Relaxed surfaces of UCo2Si2 (I4/mmm)

Miller indices refer to the conventional cell with roughly a = 3.9 Å, c = 9.6 Å. A slab's termination, or an adsorbate's site, needn't be the most stable one. Unless it was free, the lattice is the bulk crystal's, which may come from another functional.

A (001) slab (4 Co, 4 Si and 2 U atoms, net moment 2.5 μB), relaxed in RPBE with the first 6 atoms held:
10
Lattice="3.9956 0 0 0 3.9956 0 0 0 23.6158" pbc="T T F"
Si 1.998 1.998 6.587
Co 1.998 0 7.635
Co 0 1.998 7.635
Si 0 0 8.767
U 1.998 1.998 9.961
Si 0 0 11.155
Co 1.998 0 12.367
Co 0 1.998 12.367
Si 1.998 1.998 13.601
U 0 0 14.402

A (001) slab (4 Co, 4 Si and 2 U atoms, net moment 2.5 μB), relaxed in RPBE with the first 6 atoms held:
10
Lattice="3.9956 0 0 0 3.9956 0 0 0 23.6158" pbc="T T F"
U 0 0 6.747
Si 1.998 1.998 7.559
Co 1.998 0 8.807
Co 0 1.998 8.807
Si 0 0 9.961
U 1.998 1.998 11.155
Si 0 0 12.385
Co 1.998 0 13.503
Co 0 1.998 13.503
Si 1.998 1.998 14.549

A (001) slab with N added as an adsorbate (8 Co, 1 N, 8 Si and 4 U atoms, net moment 4 μB), relaxed in RPBE with the first 12 atoms held:
21
Lattice="3.9956 3.9956 0 -3.9956 3.9956 0 0 0 23.6158" pbc="T T F"
Si -1.998 1.998 6.587
Si 1.998 1.998 6.587
Co 0 1.998 7.635
Co -1.998 3.996 7.635
Co 1.998 3.996 7.635
Co 0 5.993 7.635
Si 0 0 8.767
Si 0 3.996 8.767
U -1.998 1.998 9.961
U 1.998 1.998 9.961
Si 0 0 11.155
Si 0 3.996 11.155
Co -0.06 1.998 12.289
Co -2.002 3.98 12.377
Co 1.993 4.012 12.377
Co 0.024 5.993 12.381
Si -1.95 5.993 13.46
Si 1.983 5.993 13.641
U 0.123 0.161 14.471
U 0.123 3.834 14.471
N 1.196 1.998 15.12

A (001) slab with N added as an adsorbate (8 Co, 1 N, 8 Si and 4 U atoms, net moment 2.5 μB), relaxed in RPBE with the first 12 atoms held:
21
Lattice="3.9956 3.9956 0 -3.9956 3.9956 0 0 0 23.6158" pbc="T T F"
Si -1.998 1.998 6.587
Si 1.998 1.998 6.587
Co 0 1.998 7.635
Co -1.998 3.996 7.635
Co 1.998 3.996 7.635
Co 0 5.993 7.635
Si 0 0 8.767
Si 0 3.996 8.767
U -1.998 1.998 9.961
U 1.998 1.998 9.961
Si 0 0 11.155
Si 0 3.996 11.155
Co 0 1.998 12.257
Co -1.998 3.996 12.343
Co 1.998 3.996 12.343
Co 0 5.993 12.371
Si -1.863 1.998 13.528
Si 1.863 1.998 13.528
U 0 4.263 14.534
U 0 7.724 14.534
N 0 5.993 15.642

A (001) slab with O added as an adsorbate (8 Co, 1 O, 8 Si and 4 U atoms, net moment 3.5 μB), relaxed in RPBE with the first 12 atoms held:
21
Lattice="3.9956 3.9956 0 -3.9956 3.9956 0 0 0 23.6158" pbc="T T F"
Si -1.998 1.998 6.587
Si 1.998 1.998 6.587
Co 0 1.998 7.635
Co -1.998 3.996 7.635
Co 1.998 3.996 7.635
Co 0 5.993 7.635
Si 0 0 8.767
Si 0 3.996 8.767
U -1.998 1.998 9.961
U 1.998 1.998 9.961
Si 0 0 11.155
Si 0 3.996 11.155
Co -1.998 3.996 12.344
Co 1.998 3.996 12.342
Co 0 5.993 12.251
Co 0 1.998 12.377
Si -1.855 5.995 13.529
Si 1.855 5.992 13.529
U 0.003 0.26 14.537
U -0.003 3.735 14.537
O 0 1.998 15.762
